Relaxed structures from a DFT study of interstitial Si at the Frank partial of interstitial type in Si (Fd-3m)

They can include metastable forms and reference structures, such as a clean host or a free molecule. Learned potentials proposed many of the starting structures, and made any amorphous part.

The defect in the dipole's cell (Si625), relaxed in r2SCAN:
625
Lattice="20.0514 -20.3168 -0.0005 20.2121 20.3168 -0.0013 0 0 15.3992" pbc="T T T"
Si 25.355 -12.397 0.02
Si 18.649 -9.757 0.022
Si 14.117 -9.154 0.013
Si 20.899 -9.009 0.038
Si 14.136 -6.764 0.045
Si 32.273 -3.901 0.009
Si 29.929 4.256 0.021
Si 23.331 5.918 0.042
Si 29.962 6.624 0.001
Si 25.564 6.796 0.014
Si 18.798 9.02 0.028
Si 21.045 9.775 0.006
Si 14.341 12.383 0.025
Si 25.373 -10.054 0.054
Si 27.658 -9.529 0.095
Si 27.665 -7.147 0.11
Si 20.928 -6.657 0.071
Si 23.209 -5.969 0.087
Si 16.372 -5.894 0.065
Si 23.258 -3.592 0.117
Si 16.387 -3.515 0.109
Si 25.548 -2.884 0.145
Si 11.8 -2.809 0.117
Si 18.667 -2.737 0.112
Si 21.044 2.752 0.098
Si 27.915 2.836 0.055
Si 23.321 3.537 0.082
Si 16.453 3.6 0.121
Si 16.496 5.975 0.085
Si 9.776 6.554 0.127
Si 18.774 6.669 0.06
Si 12.041 7.132 0.11
Si 12.04 9.511 0.095
Si 14.324 10.042 0.054
Si 29.946 -6.625 0.151
Si 29.973 -4.256 0.227
Si 25.574 -0.46 0.215
Si 18.724 -0.365 0.167
Si 21.003 0.379 0.154
Si 14.166 2.89 0.155
Si 9.755 4.159 0.173
Si 14.176 0.471 0.267
Si 11.914 -0.295 0.42
Si 27.855 0.299 0.392
Si 8.298 -1.333 1.475
Si 6.011 -1.132 1.601
Si 5.945 1.128 1.661
Si 33.769 1.145 1.689
Si 3.834 1.957 1.75
Si 22.079 18.356 1.737
Si 19.735 -19.146 1.767
Si 6.384 -4.758 1.843
Si 8.503 -3.627 1.841
Si 35.93 -1.965 1.805
Si 33.847 -1.118 1.765
Si 31.501 1.372 1.772
Si 37.799 1.978 1.759
Si 22.125 16.016 1.837
Si 19.929 19.16 1.761
Si 24.112 -16.062 1.878
Si 17.559 -15.995 1.861
Si 19.753 -15.203 1.871
Si 26.439 -13.256 1.944
Si 13.084 -13.198 1.886
Si 19.753 -12.872 1.908
Si 15.266 -12.225 1.904
Si 21.987 -12.144 1.924
Si 15.274 -9.868 1.933
Si 10.806 -9.556 1.903
Si 17.503 -9.015 1.95
Si 10.855 -7.181 1.893
Si 33.352 -4.757 1.924
Si 35.643 -4.258 1.891
Si 31.193 3.68 1.886
Si 6.357 4.737 1.901
Si 33.315 4.793 1.872
Si 26.717 6.059 1.945
Si 28.818 7.262 1.92
Si 22.194 9.037 1.932
Si 28.876 9.63 1.907
Si 24.42 9.899 1.909
Si 17.705 12.153 1.917
Si 24.429 12.256 1.881
Si 19.937 12.887 1.894
Si 26.612 13.234 1.867
Si 19.933 15.219 1.859
Si 28.742 -10.45 2.024
Si 22.012 -9.809 1.96
Si 24.288 -9.183 1.979
Si 24.315 -6.819 2.009
Si 17.522 -6.653 1.985
Si 26.597 -6.203 2.033
Si 12.978 -6.024 1.973
Si 19.785 -5.88 1.998
Si 12.969 -3.589 2.032
Si 19.82 -3.516 2.032
Si 22.11 -2.786 2.042
Si 15.23 -2.735 2.04
Si 17.598 2.796 2.046
Si 24.476 2.753 2.012
Si 19.886 3.53 2.019
Si 26.735 3.612 1.978
Si 19.917 5.894 1.986
Si 13.109 6.198 2.037
Si 22.178 6.674 1.963
Si 15.389 6.819 2.009
Si 8.692 7.489 2.036
Si 15.412 9.181 1.979
Si 17.684 9.817 1.951
Si 10.964 10.411 2.034
Si 13.266 13.236 1.956
Si 31.02 -7.538 2.056
Si 26.638 -3.792 2.065
Si 28.918 -3.155 2.13
Si 22.148 -0.409 2.081
Si 17.574 0.421 2.098
Si 24.424 0.353 2.116
Si 10.79 3.153 2.131
Si 13.069 3.793 2.071
Si 15.307 -0.341 2.162
Si 28.847 -0.692 2.41
Si 10.874 0.717 2.422
Si 8.822 -0.063 3.338
Si 5.032 -1.919 3.548
Si 30.858 0.046 3.508
Si 32.558 -1.599 3.625
Si 7.144 1.597 3.581
Si 34.713 1.951 3.624
Si 20.745 -18.343 3.701
Si 2.876 -1.155 3.654
Si 36.894 -1.143 3.726
Si 2.833 1.157 3.676
Si 36.852 1.17 3.705
Si 18.968 18.351 3.717
Si 20.827 -16.001 3.791
Si 23.044 -15.264 3.807
Si 16.472 -15.222 3.793
Si 23.075 -12.951 3.846
Si 16.433 -12.901 3.825
Si 18.645 -12.096 3.837
Si 11.955 -10.223 3.826
Si 9.706 -6.528 3.808
Si 5.179 -4.207 3.759
Si 9.726 -4.14 3.791
Si 32.261 -3.886 3.836
Si 7.44 3.88 3.822
Si 29.964 4.188 3.819
Si 34.519 4.239 3.789
Si 29.982 6.578 3.818
Si 32.122 7.729 3.811
Si 25.574 9.197 3.837
Si 27.73 10.277 3.828
Si 21.049 12.117 3.82
Si 27.779 12.636 3.802
Si 16.622 12.949 3.848
Si 23.257 12.935 3.798
Si 16.654 15.262 3.818
Si 23.222 15.254 3.765
Si 18.867 16.01 3.789
Si 25.355 -12.396 3.869
Si 25.373 -10.053 3.902
Si 18.65 -9.756 3.871
Si 27.658 -9.528 3.944
Si 14.116 -9.16 3.86
Si 20.898 -9.009 3.887
Si 14.134 -6.768 3.893
Si 20.925 -6.659 3.92
Si 23.204 -5.971 3.935
Si 16.37 -5.897 3.913
Si 21.036 2.752 3.946
Si 27.896 2.841 3.924
Si 23.313 3.536 3.929
Si 23.325 5.919 3.891
Si 16.496 5.973 3.934
Si 18.772 6.669 3.908
Si 25.555 6.802 3.863
Si 18.797 9.02 3.876
Si 21.043 9.776 3.852
Si 14.326 10.041 3.906
Si 14.346 12.383 3.879
Si 27.658 -7.146 3.956
Si 29.925 -6.574 3.973
Si 29.946 -4.176 4.015
Si 23.247 -3.595 3.966
Si 16.384 -3.518 3.957
Si 25.532 -2.883 3.99
Si 11.801 -2.808 3.968
Si 18.662 -2.739 3.959
Si 18.713 -0.367 4.012
Si 20.987 0.378 3.994
Si 14.165 2.889 4.004
Si 16.451 3.599 3.969
Si 9.754 4.158 4.022
Si 9.776 6.553 3.976
Si 12.043 7.125 3.964
Si 12.044 9.501 3.952
Si 25.525 -0.457 4.083
Si 14.176 0.47 4.116
Si 27.785 0.317 4.215
Si 11.914 -0.295 4.27
Si 8.295 -1.331 5.325
Si 31.398 1.353 5.422
Si 6.008 -1.132 5.453
Si 5.943 1.129 5.513
Si 33.685 1.145 5.495
Si 19.755 -19.145 5.637
Si 35.852 -1.952 5.624
Si 33.743 -1.118 5.553
Si 3.832 1.956 5.603
Si 37.824 1.983 5.643
Si 22.108 18.352 5.6
Si 19.968 19.162 5.632
Si 24.112 -16.063 5.729
Si 17.562 -15.992 5.714
Si 19.755 -15.202 5.723
Si 13.08 -13.203 5.732
Si 10.808 -9.564 5.748
Si 10.855 -7.186 5.741
Si 6.382 -4.751 5.696
Si 35.626 -4.253 5.735
Si 8.503 -3.624 5.692
Si 31.188 3.658 5.717
Si 33.307 4.787 5.717
Si 28.835 7.227 5.748
Si 28.884 9.607 5.745
Si 24.408 9.92 5.748
Si 24.423 12.272 5.725
Si 19.942 12.883 5.747
Si 26.608 13.243 5.719
Si 19.942 15.214 5.715
Si 22.134 16.012 5.692
Si 26.439 -13.257 5.793
Si 19.752 -12.872 5.758
Si 15.263 -12.229 5.751
Si 21.986 -12.146 5.774
Si 15.272 -9.871 5.782
Si 22.008 -9.812 5.809
Si 24.284 -9.188 5.828
Si 17.5 -9.018 5.799
Si 17.517 -6.657 5.834
Si 12.979 -6.027 5.822
Si 19.779 -5.885 5.846
Si 33.33 -4.744 5.766
Si 26.717 3.631 5.828
Si 6.357 4.736 5.751
Si 19.911 5.895 5.834
Si 26.709 6.071 5.791
Si 22.169 6.679 5.809
Si 22.189 9.042 5.779
Si 15.415 9.175 5.828
Si 17.687 9.812 5.803
Si 17.711 12.147 5.772
Si 13.254 13.246 5.799
Si 28.739 -10.451 5.872
Si 31.003 -7.513 5.882
Si 24.306 -6.825 5.857
Si 26.587 -6.21 5.88
Si 26.622 -3.801 5.904
Si 12.969 -3.591 5.882
Si 19.809 -3.521 5.88
Si 22.093 -2.791 5.889
Si 15.231 -2.737 5.891
Si 22.105 -0.413 5.927
Si 17.572 0.42 5.948
Si 17.593 2.796 5.895
Si 24.46 2.755 5.861
Si 19.878 3.531 5.866
Si 13.07 3.791 5.923
Si 13.11 6.195 5.89
Si 15.39 6.815 5.859
Si 8.692 7.488 5.885
Si 10.956 10.427 5.873
Si 28.901 -3.159 5.952
Si 15.306 -0.342 6.012
Si 24.359 0.354 5.96
Si 10.79 3.152 5.981
Si 28.839 -0.707 6.153
Si 10.876 0.717 6.272
Si 8.824 -0.063 7.188
Si 30.835 0.079 7.246
Si 5.04 -1.919 7.407
Si 7.147 1.597 7.43
Si 32.521 -1.591 7.457
Si 2.888 -1.154 7.518
Si 36.857 -1.145 7.539
Si 2.841 1.158 7.535
Si 36.787 1.168 7.544
Si 34.625 1.93 7.457
Si 18.941 18.353 7.548
Si 20.754 -18.342 7.567
Si 20.825 -16 7.645
Si 16.461 -15.23 7.641
Si 5.181 -4.207 7.614
Si 9.727 -4.14 7.639
Si 34.506 4.226 7.633
Si 27.783 12.631 7.646
Si 23.226 15.25 7.623
Si 18.862 16.01 7.633
Si 23.042 -15.266 7.658
Si 23.072 -12.953 7.696
Si 16.425 -12.908 7.674
Si 25.352 -12.4 7.719
Si 18.637 -12.102 7.686
Si 11.955 -10.225 7.674
Si 18.643 -9.762 7.721
Si 14.116 -9.161 7.709
Si 20.891 -9.017 7.736
Si 14.135 -6.769 7.744
Si 9.707 -6.529 7.654
Si 32.235 -3.882 7.683
Si 7.441 3.881 7.672
Si 29.964 4.167 7.662
Si 23.317 5.93 7.735
Si 29.99 6.563 7.661
Si 25.532 6.853 7.683
Si 32.121 7.727 7.657
Si 18.799 9.018 7.73
Si 25.563 9.228 7.671
Si 21.045 9.775 7.707
Si 14.325 10.038 7.749
Si 27.737 10.269 7.666
Si 21.051 12.115 7.675
Si 14.342 12.378 7.715
Si 23.261 12.93 7.656
Si 16.617 12.951 7.692
Si 16.648 15.265 7.658
Si 25.366 -10.059 7.752
Si 27.652 -9.535 7.792
Si 27.646 -7.157 7.802
Si 20.915 -6.666 7.769
Si 29.913 -6.582 7.813
Si 23.192 -5.984 7.784
Si 16.37 -5.898 7.764
Si 29.919 -4.19 7.846
Si 23.229 -3.607 7.81
Si 16.385 -3.519 7.81
Si 25.509 -2.909 7.831
Si 11.802 -2.808 7.818
Si 18.664 -2.739 7.813
Si 21.026 2.754 7.793
Si 27.874 2.847 7.754
Si 23.296 3.546 7.771
Si 16.453 3.599 7.822
Si 16.496 5.973 7.786
Si 9.775 6.554 7.826
Si 18.773 6.668 7.761
Si 12.041 7.132 7.81
Si 12.039 9.512 7.794
Si 25.468 -0.481 7.896
Si 18.706 -0.367 7.867
Si 27.703 0.287 7.899
Si 20.976 0.381 7.85
Si 14.166 2.889 7.856
Si 9.755 4.159 7.872
Si 14.178 0.47 7.968
Si 11.917 -0.295 8.12
Si 8.304 -1.332 9.178
Si 6.018 -1.131 9.308
Si 33.612 1.132 9.348
Si 31.31 1.316 9.256
Si 33.751 -1.13 9.368
Si 5.953 1.129 9.365
Si 22.085 18.354 9.447
Si 19.723 -19.146 9.482
Si 6.386 -4.758 9.546
Si 8.505 -3.627 9.543
Si 35.86 -1.953 9.457
Si 3.844 1.957 9.456
Si 37.781 1.976 9.483
Si 22.127 16.013 9.542
Si 19.937 19.16 9.473
Si 24.114 -16.061 9.58
Si 17.547 -15.998 9.564
Si 19.743 -15.209 9.574
Si 26.439 -13.255 9.644
Si 13.074 -13.208 9.58
Si 19.742 -12.879 9.609
Si 15.258 -12.231 9.601
Si 21.976 -12.157 9.624
Si 15.27 -9.873 9.632
Si 10.81 -9.559 9.595
Si 17.499 -9.018 9.65
Si 10.856 -7.183 9.589
Si 33.335 -4.77 9.588
Si 35.624 -4.254 9.576
Si 31.184 3.633 9.575
Si 26.662 3.755 9.587
Si 6.359 4.737 9.601
Si 33.298 4.78 9.56
Si 26.689 6.148 9.595
Si 28.845 7.236 9.587
Si 22.193 9.039 9.634
Si 28.889 9.611 9.59
Si 24.418 9.905 9.611
Si 17.706 12.152 9.62
Si 24.429 12.26 9.584
Si 19.938 12.886 9.597
Si 13.255 13.228 9.634
Si 26.613 13.235 9.568
Si 19.935 15.217 9.563
Si 28.738 -10.45 9.722
Si 21.995 -9.825 9.659
Si 24.267 -9.209 9.679
Si 30.999 -7.509 9.728
Si 24.279 -6.854 9.707
Si 17.52 -6.656 9.686
Si 26.551 -6.26 9.732
Si 12.979 -6.026 9.671
Si 19.783 -5.882 9.699
Si 12.97 -3.591 9.732
Si 19.819 -3.518 9.735
Si 22.109 -2.786 9.745
Si 15.231 -2.736 9.742
Si 17.597 2.796 9.749
Si 24.452 2.775 9.695
Si 19.883 3.531 9.722
Si 19.915 5.894 9.688
Si 13.109 6.2 9.737
Si 22.175 6.678 9.665
Si 15.389 6.819 9.709
Si 8.692 7.489 9.736
Si 15.412 9.181 9.678
Si 17.685 9.816 9.653
Si 10.954 10.43 9.721
Si 26.555 -3.873 9.751
Si 28.801 -3.245 9.775
Si 28.637 -0.83 9.762
Si 22.118 -0.406 9.777
Si 17.574 0.42 9.805
Si 24.376 0.366 9.807
Si 10.791 3.154 9.831
Si 13.071 3.794 9.772
Si 15.308 -0.342 9.866
Si 10.879 0.718 10.122
Si 30.685 -0.344 10.744
Si 8.829 -0.064 11.04
Si 32.537 -1.69 11.242
Si 5.035 -1.921 11.252
Si 7.154 1.597 11.283
Si 34.578 1.935 11.293
Si 20.749 -18.343 11.402
Si 2.88 -1.155 11.36
Si 36.832 -1.143 11.39
Si 27.633 0.599 11.409
Si 2.837 1.157 11.377
Si 36.749 1.17 11.391
Si 18.921 18.357 11.401
Si 20.823 -16.002 11.492
Si 23.041 -15.266 11.507
Si 16.449 -15.231 11.493
Si 23.072 -12.953 11.546
Si 16.421 -12.906 11.524
Si 18.636 -12.1 11.537
Si 11.954 -10.219 11.522
Si 9.708 -6.532 11.505
Si 5.18 -4.209 11.461
Si 9.728 -4.143 11.49
Si 32.255 -3.958 11.515
Si 27.806 3.012 11.47
Si 7.443 3.882 11.522
Si 29.984 4.175 11.519
Si 34.486 4.231 11.486
Si 29.993 6.568 11.511
Si 32.123 7.735 11.507
Si 25.576 9.198 11.54
Si 27.74 10.262 11.516
Si 21.05 12.116 11.524
Si 27.784 12.625 11.496
Si 23.261 12.929 11.506
Si 16.613 12.956 11.542
Si 23.224 15.249 11.471
Si 16.639 15.271 11.508
Si 18.853 16.014 11.483
Si 25.352 -12.4 11.57
Si 25.367 -10.059 11.603
Si 18.646 -9.758 11.572
Si 27.654 -9.536 11.646
Si 14.117 -9.158 11.559
Si 20.896 -9.01 11.588
Si 14.135 -6.766 11.593
Si 20.926 -6.656 11.622
Si 23.207 -5.969 11.638
Si 16.371 -5.896 11.614
Si 21.039 2.753 11.648
Si 23.314 3.541 11.629
Si 23.328 5.923 11.591
Si 16.496 5.975 11.636
Si 18.774 6.668 11.611
Si 25.559 6.809 11.562
Si 18.799 9.019 11.579
Si 12.039 9.513 11.642
Si 21.045 9.775 11.557
Si 14.323 10.045 11.601
Si 14.338 12.387 11.569
Si 27.648 -7.157 11.655
Si 29.912 -6.577 11.666
Si 29.928 -4.179 11.694
Si 23.262 -3.585 11.672
Si 16.387 -3.517 11.659
Si 25.558 -2.879 11.691
Si 11.801 -2.809 11.668
Si 18.667 -2.737 11.663
Si 18.719 -0.365 11.721
Si 25.523 -0.434 11.749
Si 20.996 0.38 11.708
Si 14.166 2.89 11.706
Si 16.453 3.6 11.672
Si 9.756 4.161 11.722
Si 9.776 6.556 11.676
Si 12.041 7.133 11.659
Si 14.178 0.471 11.819
Si 11.916 -0.295 11.971
Si 29.59 0.375 12.613
Si 8.299 -1.334 13.026
Si 6.012 -1.132 13.153
Si 33.662 -1.122 13.205
Si 5.949 1.128 13.211
Si 33.551 1.136 13.175
Si 19.729 -19.146 13.319
Si 35.793 -1.933 13.296
Si 3.839 1.956 13.3
Si 37.79 1.976 13.311
Si 22.085 18.353 13.292
Si 19.938 19.161 13.316
Si 24.113 -16.062 13.428
Si 17.55 -15.998 13.409
Si 19.746 -15.205 13.42
Si 13.089 -13.157 13.438
Si 10.809 -9.565 13.448
Si 10.856 -7.187 13.44
Si 6.385 -4.759 13.394
Si 35.616 -4.241 13.427
Si 8.504 -3.628 13.392
Si 33.327 4.848 13.429
Si 28.841 7.225 13.445
Si 28.886 9.604 13.442
Si 24.429 12.257 13.434
Si 19.937 12.887 13.445
Si 26.612 13.234 13.416
Si 19.932 15.218 13.41
Si 22.126 16.013 13.389
Si 26.439 -13.256 13.494
Si 19.748 -12.873 13.457
Si 15.272 -12.207 13.455
Si 21.984 -12.146 13.473
Si 15.278 -9.855 13.484
Si 22.009 -9.81 13.509
Si 24.286 -9.185 13.529
Si 17.506 -9.008 13.501
Si 17.524 -6.649 13.536
Si 12.979 -6.027 13.522
Si 19.787 -5.877 13.549
Si 33.33 -4.76 13.468
Si 26.734 3.616 13.512
Si 31.183 3.826 13.515
Si 6.358 4.737 13.451
Si 19.918 5.894 13.537
Si 26.722 6.058 13.488
Si 22.179 6.675 13.515
Si 22.195 9.037 13.483
Si 15.411 9.182 13.527
Si 17.685 9.816 13.501
Si 24.42 9.901 13.463
Si 17.705 12.152 13.467
Si 13.255 13.235 13.5
Si 28.739 -10.452 13.574
Si 31.004 -7.514 13.58
Si 24.315 -6.821 13.56
Si 26.598 -6.206 13.584
Si 26.646 -3.793 13.621
Si 12.97 -3.591 13.582
Si 19.823 -3.514 13.583
Si 22.113 -2.783 13.595
Si 15.232 -2.735 13.591
Si 22.151 -0.406 13.634
Si 31.326 1.547 13.606
Si 17.599 2.797 13.598
Si 24.476 2.76 13.558
Si 19.887 3.53 13.572
Si 13.07 3.795 13.621
Si 13.109 6.2 13.587
Si 15.389 6.82 13.558
Si 8.692 7.488 13.587
Si 10.956 10.427 13.57
Si 28.964 -3.298 13.744
Si 15.31 -0.341 13.715
Si 17.577 0.421 13.653
Si 24.425 0.364 13.677
Si 10.791 3.154 13.68
Si 10.876 0.718 13.971
Si 29.207 -0.999 14.383
Si 8.824 -0.064 14.888
Si 5.032 -1.921 15.099
Si 7.148 1.597 15.131
Si 34.611 1.925 15.107
Si 20.748 -18.342 15.245
Si 32.704 -1.633 15.243
Si 2.878 -1.154 15.205
Si 36.818 -1.145 15.227
Si 2.835 1.157 15.223
Si 36.777 1.17 15.224
Si 18.911 18.359 15.236
Si 20.825 -16.001 15.339
Si 16.461 -15.232 15.342
Si 5.179 -4.209 15.309
Si 9.727 -4.143 15.339
Si 31.08 0.013 15.348
Si 34.506 4.221 15.335
Si 27.783 12.626 15.345
Si 23.223 15.25 15.318
Si 18.855 16.015 15.33
Si 23.042 -15.264 15.355
Si 23.075 -12.951 15.395
Si 16.428 -12.907 15.374
Si 18.641 -12.099 15.387
Si 11.953 -10.214 15.38
Si 9.707 -6.532 15.355
Si 7.441 3.88 15.372
Si 32.12 7.743 15.369
Si 25.58 9.19 15.387
Si 27.738 10.262 15.367
Si 21.049 12.116 15.372
Si 23.26 12.929 15.354
Si 16.615 12.956 15.389
Si 16.641 15.272 15.352
